Relaxed structures: Ca2ScRh7P3

One point defect at a time was put into Ca2ScRh7P3: P vacancy (4-fold site); Rh vacancy (site 2 of 4). The perfect cell has 26 atoms. Its lattice was held, and the atoms relaxed.

A neutral P vacancy (4-fold site) in Ca2ScRh7P3 (I-4m2), 26-atom cell, relaxed in r2SCAN:
{"group": "C222", "cell": {"a": 5.663, "b": 26.165, "c": 5.663}, "sites": [["Ca", "8l", 0.2464, 0.084, 0.7527], ["P", "2a", 0, 0, 0], ["P", "8l", 0.2489, 0.1257, 0.2482], ["Rh", "4g", 0, 0.1738, 0], ["Rh", "4g", 0, 0.3268, 0], ["Rh", "4h", 0, 0.1729, 0.5], ["Rh", "4h", 0, 0.3277, 0.5], ["Rh", "4k", 0.25, 0.25, 0.2521], ["Rh", "8l", 0.2396, 0.4657, 0.2579], ["Sc", "4k", 0.25, 0.25, 0.7495]]}

A neutral P vacancy (4-fold site) in Ca2ScRh7P3 (I-4m2), 26-atom cell, relaxed in PBEsol:
{"group": "C222", "cell": {"a": 5.627, "b": 26.003, "c": 5.627}, "sites": [["Ca", "8l", 0.2464, 0.0842, 0.7532], ["P", "2a", 0, 0, 0], ["P", "8l", 0.2492, 0.125, 0.2488], ["Rh", "4g", 0, 0.1737, 0], ["Rh", "4g", 0, 0.3268, 0], ["Rh", "4h", 0, 0.1729, 0.5], ["Rh", "4h", 0, 0.3275, 0.5], ["Rh", "4k", 0.25, 0.25, 0.2517], ["Rh", "8l", 0.237, 0.467, 0.262], ["Sc", "4k", 0.25, 0.25, 0.7497]]}

A neutral Rh vacancy (site 2 of 4) in Ca2ScRh7P3 (I-4m2), 26-atom cell, relaxed in r2SCAN:
25
Lattice="4.0044 -4.0044 0 -4.0044 -4.0044 0 2.0022 2.0022 -13.0823" pbc="T T T"
Rh 0 -4.004 -13.067
Sc -2.002 -2.002 -13.076
Sc 2.002 -2.002 -13.07
Rh 2.008 -4.01 -11.124
Rh -0.008 -1.999 -11.116
Rh 4.013 -2.006 -11.116
Rh 1.996 0.006 -11.124
P 0 -4.004 -9.946
P 0 0 -9.928
Ca -2.002 -2.002 -8.762
Ca 2.002 -2.002 -8.824
Rh 0 -4.004 -7.581
Rh 0 0 -7.573
P 0.037 -2.003 -6.565
P 3.967 -2.001 -6.565
Rh 2.002 -2.002 -5.496
Ca 0 -4.004 -4.31
Ca 0 0 -4.311
P 2.002 -2.002 -3.193
P -2.002 -2.002 -2.982
Rh -0.031 -6.008 -1.968
Rh -2.003 -4.038 -1.97
Rh 2.003 -3.971 -1.97
Rh 0.031 -2.001 -1.968
Rh -2.002 -2.002 -0.016

A neutral Rh vacancy (site 2 of 4) in Ca2ScRh7P3 (I-4m2), 26-atom cell, relaxed in PBEsol:
25
Lattice="3.9787 -3.9787 0 -3.9787 -3.9787 0 1.9894 1.9894 -13.0017" pbc="T T T"
Rh 0 -3.979 -12.99
Sc 1.989 -1.989 -12.994
Sc 1.989 1.989 -12.999
Rh 1.994 -3.983 -11.059
Rh -0.007 -1.986 -11.051
Rh 3.986 -1.992 -11.051
Rh 1.985 0.004 -11.059
P 0 -3.979 -9.867
P 0 0 -9.854
Ca 1.989 -1.989 -8.766
Ca -1.989 -1.989 -8.727
Rh 0 -3.979 -7.512
Rh 0 0 -7.507
P 0.008 -5.967 -6.501
P -0.008 -1.99 -6.501
Rh 1.989 -1.989 -5.497
Ca 0 -3.979 -4.274
Ca 0 0 -4.276
P 1.989 -1.989 -3.199
P -1.989 -1.989 -2.987
Rh -0.032 -5.969 -1.958
Rh -1.99 -4.012 -1.959
Rh 1.99 -3.945 -1.959
Rh 0.032 -1.989 -1.958
Rh -1.989 -1.989 -0.017
